Relaxed structures: P21/c Pd7Se2(10-1) on Fm-3m Au(111)

2 cells of Pd7Se2(10-1) on 15 of Au(111), with [101] along [3-41]; the film is strained by −0.1% and −3.9% in the plane and +3.0% along its normal. The learned potential PET-MAD placed the film on the substrate, for up to three pairs of terminations. DFT then relaxed up to 6 Å on each side of the interface, with the rest of the substrate held and the rest of the film rigid, and the same atoms of each slab alone.

The interface (75 Au, 70 Pd and 20 Se atoms), relaxed in r2SCAN+rVV10:
165
Lattice="-2.9074 10.0714 0 -10.1757 -2.5178 0 0 0 38.4" pbc="T T F"
Au -10.174 -0.842 7.66
Au -7.267 -0.842 7.66
Au -4.359 -0.842 7.66
Au -8.721 1.676 7.66
Au -5.813 1.676 7.66
Au -2.906 1.676 7.66
Au -10.174 4.194 7.66
Au -7.267 4.194 7.66
Au -4.359 4.194 7.66
Au -1.452 4.194 7.66
Au -11.628 6.712 7.66
Au -8.721 6.711 7.66
Au -5.813 6.711 7.66
Au -2.906 6.711 7.66
Au -4.359 9.229 7.66
Au -8.722 -0.004 10.088
Au -5.814 -0.004 10.088
Au -2.907 -0.004 10.088
Au -10.176 2.514 10.088
Au -7.268 2.514 10.088
Au -4.361 2.514 10.088
Au -1.454 2.514 10.088
Au -11.629 5.032 10.088
Au -8.722 5.032 10.088
Au -5.814 5.032 10.088
Au -2.907 5.032 10.088
Au -10.176 7.55 10.088
Au -7.268 7.55 10.088
Au -4.361 7.55 10.088
Au -2.907 10.067 10.088
Au -8.722 -1.679 12.459
Au -10.176 0.839 12.459
Au -7.268 0.839 12.459
Au -4.361 0.839 12.459
Au -1.454 0.839 12.459
Au -11.629 3.357 12.459
Au -8.722 3.357 12.459
Au -5.815 3.357 12.459
Au -2.907 3.357 12.459
Au -10.176 5.875 12.459
Au -7.268 5.875 12.459
Au -4.361 5.875 12.459
Au -8.722 8.393 12.459
Au -5.815 8.393 12.459
Au -2.907 8.393 12.459
Au -4.275 9.152 14.732
Au -10.191 -0.859 14.768
Au -7.27 -0.869 14.805
Au -4.381 -0.852 14.847
Au -8.715 1.722 14.75
Au -5.829 1.664 14.814
Au -2.9 1.66 14.764
Au -10.196 4.225 14.779
Au -7.267 4.217 14.807
Au -11.553 6.704 14.814
Au -5.793 6.774 14.84
Au -4.371 4.182 14.854
Au -1.49 4.177 14.858
Au -2.914 6.667 14.931
Au -8.671 6.754 14.877
Au -2.698 -0.14 16.969
Au -8.808 0.125 17.004
Au -4.336 2.306 17.122
Au -10.165 2.605 17.057
Au -5.93 5.189 17.087
Au -13.03 7.48 17.085
Au -6.002 -0.012 17.211
Au -1.459 2.428 17.211
Au -7.283 2.536 17.209
Au -11.622 5.061 17.232
Au -8.773 5.095 17.16
Au -3.11 4.882 17.324
Au -10.211 7.546 17.37
Au -4.35 7.5 17.494
Au -7.318 7.694 17.461
Pd -4.096 0.228 19.109
Pd -9.111 -1.289 19.204
Se -11.61 2.457 19.41
Se -6.393 3.897 19.428
Pd -9.088 1.608 19.488
Pd -10.01 4.207 19.561
Pd -7.973 5.97 19.631
Pd -4.032 9.76 19.573
Pd -6.082 -1.474 19.68
Pd -3.957 2.995 19.738
Pd -4.784 5.607 19.684
Pd -2.688 7.252 19.682
Pd -6.336 1.492 19.883
Pd -5.941 7.934 19.937
Pd -1.172 2.611 19.991
Pd -10.793 6.639 20.136
Se -7.866 -0.092 20.807
Se -2.797 1.097 20.837
Pd -7.948 3.494 21.226
Pd -2.773 4.8 21.386
Se -12.732 6.383 21.582
Se -7.633 7.617 21.633
Pd -9.749 -1.12 22.091
Pd -4.711 0.159 22.07
Pd -10.355 1.606 22.176
Pd -5.354 2.865 22.228
Pd -4.225 7.157 22.168
Pd -9.273 5.869 22.26
Pd -11.552 4.3 22.416
Pd -6.488 5.506 22.369
Pd -6.852 -1.484 22.582
Pd -1.744 -0.216 22.603
Pd -7.716 1.22 22.878
Pd -2.655 2.464 22.877
Se -9.344 3.586 23.198
Se -4.298 4.866 23.218
Pd -11.484 6.77 23.697
Pd -6.383 8.02 23.694
Se -10.805 -0.002 24.207
Se -5.716 1.251 24.237
Pd -7.278 3.585 24.585
Pd -2.19 4.844 24.585
Pd -8.503 -0.695 24.779
Pd -3.415 0.564 24.779
Pd -8.178 6.238 24.773
Pd -3.09 7.497 24.773
Pd -5.696 -1.066 25.082
Pd -0.608 0.192 25.082
Pd -9.643 1.911 25.103
Pd -4.555 3.17 25.103
Pd -10.348 4.61 25.245
Pd -5.26 5.869 25.245
Se -10.316 7.414 25.771
Se -5.228 8.673 25.771
Pd -7.14 1.086 26.235
Pd -2.052 2.345 26.235
Se -7.063 5.089 26.699
Se -1.975 6.348 26.699
Pd -12.126 6.498 27.124
Pd -7.038 7.757 27.124
Pd -9.651 -0.82 27.269
Pd -4.563 0.439 27.269
Pd -8.68 3.345 27.26
Pd -3.592 4.604 27.26
Pd -10.934 1.778 27.52
Pd -5.847 3.037 27.52
Pd -9.26 6.023 27.494
Pd -4.172 7.282 27.494
Pd -6.699 -1.355 27.989
Pd -1.611 -0.096 27.989
Se -8.55 1.105 28.271
Se -3.462 2.364 28.271
Pd -10.937 4.297 28.754
Pd -5.85 5.556 28.754
Pd -6.429 1.111 29.47
Pd -1.341 2.37 29.47
Pd -11.018 6.842 29.736
Pd -5.93 8.101 29.736
Pd -7.531 3.689 29.787
Pd -2.443 4.948 29.787
Pd -8.217 6.494 29.905
Pd -3.129 7.753 29.905
Pd -8.746 -0.601 29.977
Pd -3.658 0.658 29.977
Se -5.368 -1.133 30.092
Se -0.28 0.126 30.092
Pd -9.829 2.085 30.104
Pd -4.741 3.344 30.104
Se -9.573 4.641 30.716
Se -4.485 5.9 30.716

The strained slab of P21/c Pd7Se2(10-1) alone (70 Pd and 20 Se atoms), relaxed in r2SCAN+rVV10:
90
Lattice="-2.9074 10.0714 0 -10.1757 -2.5178 0 0 0 25.6" pbc="T T F"
Pd -9.334 -0.873 6.748
Pd -4.238 0.386 6.751
Se -11.539 2.617 7.163
Se -6.452 3.874 7.164
Pd -5.891 -1.336 7.91
Pd -0.808 -0.079 7.909
Pd -9.271 1.802 7.853
Pd -4.183 3.061 7.853
Pd -8.034 6.076 7.864
Pd -2.946 7.334 7.863
Pd -6.424 1.514 8.044
Pd -1.337 2.774 8.043
Pd -10.326 4.417 8.205
Pd -5.238 5.675 8.205
Pd -10.957 7.078 8.344
Pd -5.871 8.334 8.343
Se -7.988 -0.25 8.517
Se -2.899 1.012 8.525
Pd -7.86 3.652 9.183
Pd -2.772 4.911 9.183
Se -7.674 7.571 9.764
Se -2.586 8.831 9.762
Pd -9.718 -1.015 10.147
Pd -4.633 0.244 10.148
Pd -10.527 1.632 10.311
Pd -5.439 2.892 10.312
Pd -9.334 5.87 10.389
Pd -4.245 7.13 10.389
Pd -6.834 -1.439 10.658
Pd -1.746 -0.179 10.659
Pd -11.596 4.237 10.656
Pd -6.508 5.496 10.656
Pd -7.772 1.19 10.8
Pd -2.686 2.451 10.803
Se -9.251 3.517 11.201
Se -4.163 4.777 11.201
Pd -11.496 6.815 11.79
Pd -6.408 8.074 11.79
Se -10.862 -0.003 12.245
Se -5.775 1.257 12.246
Pd -7.284 3.601 12.659
Pd -2.196 4.86 12.659
Pd -8.185 6.254 12.847
Pd -3.097 7.513 12.847
Pd -8.51 -0.679 12.853
Pd -3.422 0.58 12.853
Pd -5.703 -1.05 13.156
Pd -0.615 0.209 13.156
Pd -9.649 1.928 13.177
Pd -4.562 3.187 13.177
Pd -10.355 4.626 13.319
Pd -5.267 5.885 13.319
Se -10.322 7.43 13.845
Se -5.234 8.689 13.845
Pd -7.147 1.102 14.309
Pd -2.059 2.361 14.309
Se -7.07 5.106 14.773
Se -1.982 6.364 14.773
Pd -12.132 6.514 15.198
Pd -7.044 7.773 15.198
Pd -9.658 -0.804 15.343
Pd -4.57 0.455 15.343
Pd -8.686 3.361 15.334
Pd -3.598 4.62 15.334
Pd -10.941 1.795 15.594
Pd -5.853 3.053 15.594
Pd -9.267 6.039 15.567
Pd -4.179 7.298 15.567
Pd -6.705 -1.339 16.063
Pd -1.617 -0.08 16.063
Se -8.556 1.121 16.345
Se -3.468 2.38 16.345
Pd -10.944 4.313 16.828
Pd -5.856 5.572 16.828
Pd -6.435 1.127 17.544
Pd -1.347 2.386 17.544
Pd -11.024 6.858 17.81
Pd -5.936 8.117 17.81
Pd -7.537 3.705 17.861
Pd -2.45 4.964 17.861
Pd -8.223 6.51 17.979
Pd -3.135 7.769 17.979
Pd -8.752 -0.584 18.051
Pd -3.664 0.674 18.051
Se -5.375 -1.117 18.166
Se -0.287 0.142 18.166
Pd -9.835 2.101 18.178
Pd -4.748 3.36 18.178
Se -9.58 4.657 18.79
Se -4.492 5.916 18.79

The interface (75 Au, 70 Pd and 20 Se atoms), relaxed in r2SCAN+rVV10:
165
Lattice="-2.9074 10.0714 0 -10.1757 -2.5178 0 0 0 38.4" pbc="T T F"
Au -10.174 -0.842 7.596
Au -7.267 -0.842 7.596
Au -4.359 -0.842 7.596
Au -8.721 1.676 7.596
Au -5.813 1.676 7.596
Au -2.906 1.676 7.596
Au -10.174 4.194 7.596
Au -7.267 4.194 7.596
Au -4.359 4.194 7.596
Au -1.452 4.194 7.596
Au -11.628 6.712 7.596
Au -8.721 6.711 7.596
Au -5.813 6.711 7.596
Au -2.906 6.711 7.596
Au -4.359 9.229 7.596
Au -8.722 -0.004 10.024
Au -5.814 -0.004 10.024
Au -2.907 -0.004 10.024
Au -10.176 2.514 10.024
Au -7.268 2.514 10.024
Au -4.361 2.514 10.024
Au -1.454 2.514 10.024
Au -11.629 5.032 10.024
Au -8.722 5.032 10.024
Au -5.814 5.032 10.024
Au -2.907 5.032 10.024
Au -10.176 7.55 10.024
Au -7.268 7.55 10.024
Au -4.361 7.55 10.024
Au -2.907 10.067 10.024
Au -8.722 -1.679 12.395
Au -10.176 0.839 12.395
Au -7.268 0.839 12.395
Au -4.361 0.839 12.395
Au -1.454 0.839 12.395
Au -11.629 3.357 12.395
Au -8.722 3.357 12.395
Au -5.815 3.357 12.395
Au -2.907 3.357 12.395
Au -10.176 5.875 12.395
Au -7.268 5.875 12.395
Au -4.361 5.875 12.395
Au -8.722 8.393 12.395
Au -5.815 8.393 12.395
Au -2.907 8.393 12.395
Au -7.259 -0.866 14.749
Au -4.332 -0.793 14.748
Au -8.717 1.688 14.731
Au -5.821 1.661 14.74
Au -1.404 4.147 14.718
Au -7.273 4.21 14.733
Au -4.352 4.193 14.692
Au -8.735 6.708 14.746
Au -5.79 6.728 14.713
Au -2.833 6.696 14.715
Au -10.146 -0.892 14.767
Au -2.87 1.663 14.78
Au -10.154 4.21 14.792
Au -11.607 6.698 14.825
Au -4.314 9.246 14.757
Au -4.383 2.545 17.005
Au -2.887 4.946 16.995
Au -5.851 5.013 17.042
Au -4.221 7.526 16.983
Au -7.285 7.619 16.994
Au -5.901 0.028 17.134
Au -8.727 0.106 17.072
Au -10.209 2.543 17.127
Au -1.363 2.487 17.132
Au -7.327 2.559 17.112
Au -2.754 -0.126 17.17
Au -8.686 5.102 17.22
Au -10.118 7.582 17.233
Au -11.56 5.023 17.257
Au -12.926 7.514 17.301
Se -3.79 1.002 19.341
Pd -8.524 -1.093 19.43
Pd -5.792 2.47 19.442
Pd -2.826 3.251 19.383
Pd -9.98 4.037 19.442
Pd -2.565 5.989 19.425
Se -5.21 6.086 19.353
Pd -1.195 0.933 19.473
Pd -10.251 1.167 19.576
Pd -4.273 8.283 19.616
Pd -7.315 4.78 19.71
Pd -7.158 7.564 19.66
Pd -11.798 6.253 19.77
Pd -5.885 -0.279 19.884
Se -8.137 2.485 20.239
Se -9.551 7.461 20.194
Pd -4.646 4.471 21.014
Pd -3.205 -0.462 21.141
Se -10.009 -0.726 21.355
Se -11.472 4.297 21.384
Pd -9.12 5.684 21.835
Pd -7.72 0.667 21.864
Pd -1.893 4.458 21.872
Pd -5.071 1.441 21.991
Pd -6.458 6.36 22.039
Pd -3.341 9.536 21.989
Pd -3.636 6.711 22.212
Pd -10.943 8.005 22.217
Pd -2.172 1.714 22.265
Pd -9.541 2.975 22.263
Pd -6.886 3.5 22.41
Pd -8.274 8.499 22.488
Se -3.855 3.328 22.957
Se -5.31 8.321 22.973
Pd -10.198 0.547 23.415
Pd -11.641 5.577 23.413
Se -6.231 0.202 23.931
Se -7.698 5.232 23.957
Pd -3.456 0.054 24.302
Pd -4.915 5.085 24.306
Pd -0.697 0.603 24.52
Pd -7.992 1.89 24.526
Pd -2.15 5.638 24.52
Pd -9.446 6.926 24.526
Pd -8.264 -0.9 24.829
Pd -5.165 2.207 24.85
Pd -9.717 4.136 24.829
Pd -6.619 7.243 24.85
Pd -2.475 2.946 24.991
Pd -3.929 7.981 24.991
Se -10.358 1.881 25.419
Se -11.812 6.917 25.419
Pd -5.612 -1.072 25.939
Pd -7.066 3.964 25.939
Se -2.285 1.01 26.474
Se -3.739 6.046 26.474
Pd -10.168 -0.103 26.847
Pd -11.621 4.933 26.847
Pd -7.474 0.728 27.031
Pd -4.395 3.773 27.024
Pd -8.928 5.764 27.031
Pd -5.849 8.809 27.024
Pd -4.64 1.031 27.287
Pd -1.764 4.715 27.305
Pd -6.094 6.067 27.287
Pd -3.218 9.751 27.305
Pd -9.229 2.879 27.58
Pd -10.682 7.915 27.58
Se -6.415 2.728 28.006
Se -7.869 7.763 28.006
Pd -2.475 2.36 28.501
Pd -3.928 7.396 28.501
Se -8.821 -0.351 28.988
Se -10.274 4.685 28.988
Pd -5.87 -0.48 29.277
Pd -7.324 4.556 29.277
Pd -3.197 -0.061 29.556
Pd -4.651 4.974 29.556
Pd -10.532 1.207 29.672
Pd -11.985 6.243 29.672
Pd -0.571 0.868 29.771
Pd -7.652 1.598 29.84
Pd -2.025 5.903 29.771
Pd -9.106 6.634 29.84
Pd -4.917 2.174 29.871
Pd -6.371 7.21 29.871
Se -2.824 3.689 30.521
Se -4.278 8.724 30.521
Pd -7.956 -1.571 30.769
Pd -9.41 3.465 30.769

The strained slab of P21/c Pd7Se2(10-1) alone (70 Pd and 20 Se atoms), relaxed in r2SCAN+rVV10:
90
Lattice="-2.9074 10.0714 0 -10.1757 -2.5178 0 0 0 25.6" pbc="T T F"
Se -3.667 0.786 6.883
Se -5.11 5.824 6.882
Se -7.982 2.26 7.354
Se -9.429 7.289 7.356
Pd -8.311 -1.034 7.539
Pd -0.884 0.559 7.489
Pd -9.765 4.009 7.541
Pd -2.34 5.591 7.487
Pd -5.516 2.247 7.621
Pd -6.962 7.285 7.618
Pd -2.637 2.756 7.837
Pd -4.086 7.795 7.837
Pd -5.646 -0.528 7.947
Pd -7.097 4.511 7.944
Pd -10.177 1.253 8.062
Pd -11.626 6.288 8.067
Pd -3.024 -0.527 8.839
Pd -4.479 4.507 8.841
Se -9.943 -0.841 9.301
Se -11.401 4.192 9.3
Pd -7.571 0.976 9.492
Pd -9.022 6.01 9.498
Pd -4.844 1.224 10.029
Pd -1.853 4.428 10.04
Pd -6.297 6.261 10.028
Pd -3.305 9.466 10.041
Pd -7.946 -1.951 10.228
Pd -9.403 3.083 10.228
Pd -2.107 1.644 10.269
Pd -3.561 6.679 10.268
Pd -6.617 3.438 10.501
Pd -8.066 8.474 10.504
Se -3.921 3.32 10.886
Se -5.373 8.358 10.885
Pd -10.068 0.538 11.309
Pd -11.521 5.573 11.307
Se -6.324 0.192 11.746
Se -7.777 5.228 11.747
Pd -3.418 0.047 12.321
Pd -4.872 5.083 12.32
Pd -0.683 0.602 12.457
Pd -7.979 1.89 12.463
Pd -2.136 5.638 12.457
Pd -9.432 6.926 12.463
Pd -8.25 -0.9 12.766
Pd -5.151 2.206 12.787
Pd -9.704 4.136 12.766
Pd -6.605 7.242 12.787
Pd -2.462 2.945 12.929
Pd -3.915 7.981 12.929
Se -10.345 1.881 13.356
Se -11.798 6.916 13.356
Pd -5.598 -1.073 13.876
Pd -7.052 3.963 13.876
Se -2.271 1.01 14.412
Se -3.725 6.045 14.412
Pd -10.153 -0.103 14.784
Pd -11.607 4.932 14.784
Pd -7.46 0.728 14.969
Pd -4.381 3.772 14.961
Pd -8.914 5.763 14.969
Pd -5.835 8.808 14.961
Pd -4.626 1.031 15.224
Pd -1.75 4.715 15.242
Pd -6.08 6.066 15.224
Pd -3.204 9.751 15.242
Pd -9.215 2.878 15.517
Pd -10.668 7.914 15.517
Se -6.401 2.727 15.944
Se -7.855 7.763 15.944
Pd -2.461 2.36 16.439
Pd -3.914 7.396 16.439
Se -8.807 -0.351 16.925
Se -10.261 4.684 16.925
Pd -5.856 -0.48 17.215
Pd -7.31 4.555 17.215
Pd -3.183 -0.062 17.493
Pd -4.637 4.974 17.493
Pd -10.518 1.207 17.61
Pd -11.971 6.242 17.61
Pd -0.557 0.867 17.708
Pd -2.011 5.903 17.708
Pd -7.638 1.598 17.777
Pd -4.903 2.174 17.808
Pd -9.092 6.634 17.777
Pd -6.357 7.21 17.808
Se -2.81 3.688 18.458
Se -4.264 8.724 18.458
Pd -7.942 -1.571 18.707
Pd -9.396 3.464 18.707

The interface (75 Au, 70 Pd and 20 Se atoms), relaxed in r2SCAN+rVV10:
165
Lattice="-2.9074 10.0714 0 -10.1757 -2.5178 0 0 0 38.4" pbc="T T F"
Au -10.174 -0.842 7.671
Au -7.267 -0.842 7.671
Au -4.359 -0.842 7.671
Au -8.721 1.676 7.671
Au -5.813 1.676 7.671
Au -2.906 1.676 7.671
Au -10.174 4.194 7.671
Au -7.267 4.194 7.671
Au -4.359 4.194 7.671
Au -1.452 4.194 7.671
Au -11.628 6.712 7.671
Au -8.721 6.711 7.671
Au -5.813 6.711 7.671
Au -2.906 6.711 7.671
Au -4.359 9.229 7.671
Au -8.722 -0.004 10.099
Au -5.814 -0.004 10.099
Au -2.907 -0.004 10.099
Au -10.176 2.514 10.099
Au -7.268 2.514 10.099
Au -4.361 2.514 10.099
Au -1.454 2.514 10.099
Au -11.629 5.032 10.099
Au -8.722 5.032 10.099
Au -5.814 5.032 10.099
Au -2.907 5.032 10.099
Au -10.176 7.55 10.099
Au -7.268 7.55 10.099
Au -4.361 7.55 10.099
Au -2.907 10.067 10.099
Au -8.722 -1.679 12.47
Au -10.176 0.839 12.47
Au -7.268 0.839 12.47
Au -4.361 0.839 12.47
Au -1.454 0.839 12.47
Au -11.629 3.357 12.47
Au -8.722 3.357 12.47
Au -5.815 3.357 12.47
Au -2.907 3.357 12.47
Au -10.176 5.875 12.47
Au -7.268 5.875 12.47
Au -4.361 5.875 12.47
Au -8.722 8.393 12.47
Au -5.815 8.393 12.47
Au -2.907 8.393 12.47
Au -7.299 -0.87 14.808
Au -10.209 -0.837 14.84
Au -4.311 -0.817 14.777
Au -5.759 1.649 14.813
Au -8.743 1.676 14.818
Au -4.34 4.138 14.779
Au -1.453 4.146 14.834
Au -10.244 4.155 14.843
Au -7.26 4.167 14.773
Au -11.612 6.675 14.831
Au -8.727 6.676 14.787
Au -5.73 6.711 14.779
Au -2.886 6.754 14.895
Au -4.345 9.253 14.857
Au -2.882 1.691 14.984
Au -5.809 4.956 17.042
Au -7.237 7.499 16.981
Au -5.872 -0.116 17.073
Au -7.162 2.439 17.083
Au -8.738 4.89 17.074
Au -2.993 4.971 17.073
Au -12.969 7.562 17.148
Au -8.766 0.041 17.163
Au -10.264 2.459 17.225
Au -10.164 7.424 17.182
Au -2.874 0.011 17.305
Au -4.311 7.669 17.3
Au -4.306 2.471 17.501
Au -1.476 2.506 17.659
Au -11.701 4.925 17.694
Pd -8.565 -1.539 19.367
Pd -1.822 5.046 19.439
Se -5.029 -0.231 19.5
Pd -1.171 -0.227 19.478
Se -5.593 5.599 19.468
Pd -6.37 7.919 19.487
Se -7.667 2.269 19.603
Pd -9.516 3.963 19.57
Se -9.051 6.499 19.562
Pd -9.759 1.016 19.777
Pd -3.681 7.165 19.995
Pd -5.046 2.084 20.256
Pd -2.223 2.448 20.329
Pd -11.421 6.006 20.316
Pd -6.916 4.125 20.93
Se -10.289 -1.135 21.021
Pd -9.262 8.485 20.978
Pd -4.087 4.607 21.093
Pd -3.195 -0.017 21.195
Se -11.951 3.881 21.411
Pd -7.486 0.773 21.562
Pd -8.941 5.687 21.86
Pd -9.35 2.744 22.132
Pd -3.47 9.344 22.242
Se -5.634 7.876 22.296
Se -4.055 2.676 22.514
Pd -1.743 4.271 22.716
Pd -10.964 7.391 22.809
Pd -4.989 0.495 23.085
Pd -6.253 5.609 23.053
Pd -3.591 6.665 23.135
Pd -9.612 -0.228 23.244
Pd -2.069 1.529 23.212
Pd -6.589 2.757 23.259
Pd -8.013 7.818 23.301
Pd -10.989 4.588 23.558
Se -7.072 -0.591 23.683
Se -8.331 4.372 23.817
Pd -5.776 9.207 24.317
Pd -4.331 4.192 24.353
Se -10.595 1.351 24.852
Se -12.049 6.387 24.852
Pd -7.782 1.198 25.259
Pd -9.236 6.234 25.259
Pd -5.035 1.745 25.447
Pd -6.488 6.78 25.447
Pd -0.701 0.514 25.453
Pd -2.154 5.55 25.453
Pd -8.049 -1.687 25.777
Pd -2.426 2.76 25.756
Pd -9.503 3.349 25.777
Pd -3.879 7.796 25.756
Pd -5.366 -0.996 25.873
Pd -6.82 4.04 25.873
Se -2.961 0.491 26.413
Se -4.415 5.526 26.413
Pd -10.025 0.079 26.919
Pd -11.478 5.114 26.919
Se -6.545 2.221 27.501
Se -7.999 7.257 27.501
Pd -4.304 3.465 27.727
Pd -5.757 8.501 27.727
Pd -7.271 -0.107 27.846
Pd -8.725 4.928 27.846
Pd -1.687 4.526 27.94
Pd -3.141 9.561 27.94
Pd -4.684 0.658 28.139
Pd -6.138 5.694 28.139
Pd -8.917 2.186 28.173
Pd -10.371 7.221 28.173
Pd -2.185 1.791 28.64
Pd -3.639 6.827 28.64
Se -9.232 -1.127 28.942
Se -10.686 3.909 28.942
Pd -6.817 3.523 29.577
Pd -8.271 8.559 29.577
Pd -10.329 0.685 30.112
Pd -11.783 5.721 30.112
Pd -3.009 -0.411 30.191
Pd -4.462 4.624 30.191
Pd -7.39 0.942 30.323
Pd -8.844 5.978 30.323
Pd -4.786 1.793 30.477
Pd -6.24 6.829 30.477
Pd -0.462 0.343 30.632
Pd -1.916 5.379 30.632
Pd -7.782 -1.795 30.721
Pd -9.236 3.241 30.721
Se -2.664 2.988 30.757
Se -4.118 8.023 30.757

The strained slab of P21/c Pd7Se2(10-1) alone (70 Pd and 20 Se atoms), relaxed in r2SCAN+rVV10:
90
Lattice="-2.9074 10.0714 0 -10.1757 -2.5178 0 0 0 25.6" pbc="T T F"
Se -4.056 0.54 6.993
Se -5.509 5.576 6.993
Pd -2.075 4.742 7.327
Pd -3.527 9.776 7.328
Se -8.047 2.103 7.577
Se -9.5 7.139 7.577
Pd -5.483 2.022 8.244
Pd -2.604 2.207 8.19
Pd -6.936 7.057 8.243
Pd -4.058 7.242 8.19
Pd -8.342 -1.346 8.307
Pd -9.795 3.689 8.307
Pd -5.602 -0.83 8.457
Pd -10.093 0.975 8.476
Pd -7.056 4.206 8.457
Pd -11.545 6.01 8.476
Pd -2.885 -0.439 8.872
Pd -4.339 4.596 8.872
Se -0.493 1.259 9.046
Se -1.946 6.294 9.047
Pd -7.505 0.793 9.627
Pd -8.958 5.829 9.627
Se -4.091 2.759 10.369
Se -5.544 7.794 10.369
Pd -1.884 4.276 10.509
Pd -3.337 9.312 10.509
Pd -4.799 0.519 10.817
Pd -9.368 2.477 10.775
Pd -6.253 5.555 10.817
Pd -10.821 7.513 10.775
Pd -2.107 1.542 11.086
Pd -6.547 2.823 11.06
Pd -3.561 6.577 11.086
Pd -8 7.859 11.06
Pd -9.589 -0.384 11.296
Pd -11.043 4.651 11.296
Se -6.879 -0.522 11.65
Se -8.333 4.514 11.65
Pd -4.365 4.192 12.251
Pd -5.818 9.227 12.251
Se -10.604 1.359 12.709
Se -12.058 6.395 12.709
Pd -7.791 1.206 13.115
Pd -9.245 6.242 13.115
Pd -0.71 0.522 13.309
Pd -5.044 1.752 13.303
Pd -2.163 5.558 13.309
Pd -6.497 6.788 13.303
Pd -8.058 -1.679 13.633
Pd -2.435 2.768 13.612
Pd -9.512 3.356 13.633
Pd -3.888 7.803 13.612
Pd -5.375 -0.989 13.729
Pd -6.829 4.047 13.729
Se -2.97 0.498 14.269
Se -4.424 5.534 14.269
Pd -10.034 0.087 14.775
Pd -11.488 5.122 14.775
Se -6.554 2.229 15.357
Se -8.008 7.264 15.357
Pd -4.313 3.473 15.583
Pd -5.767 8.508 15.583
Pd -7.281 -0.1 15.702
Pd -8.734 4.936 15.702
Pd -1.696 4.533 15.796
Pd -3.15 9.569 15.796
Pd -4.693 0.666 15.995
Pd -8.926 2.193 16.029
Pd -6.147 5.701 15.995
Pd -10.38 7.229 16.029
Pd -2.194 1.799 16.497
Pd -3.648 6.835 16.497
Se -9.242 -1.119 16.798
Se -10.695 3.916 16.798
Pd -6.826 3.531 17.433
Pd -8.28 8.566 17.433
Pd -3.018 -0.404 18.048
Pd -10.338 0.693 17.968
Pd -4.471 4.632 18.048
Pd -11.792 5.728 17.968
Pd -7.399 0.95 18.179
Pd -8.853 5.985 18.179
Pd -4.795 1.801 18.333
Pd -6.249 6.837 18.333
Pd -0.471 0.351 18.488
Pd -1.925 5.387 18.488
Pd -7.791 -1.787 18.578
Se -2.673 2.995 18.613
Pd -9.245 3.248 18.578
Se -4.127 8.031 18.613
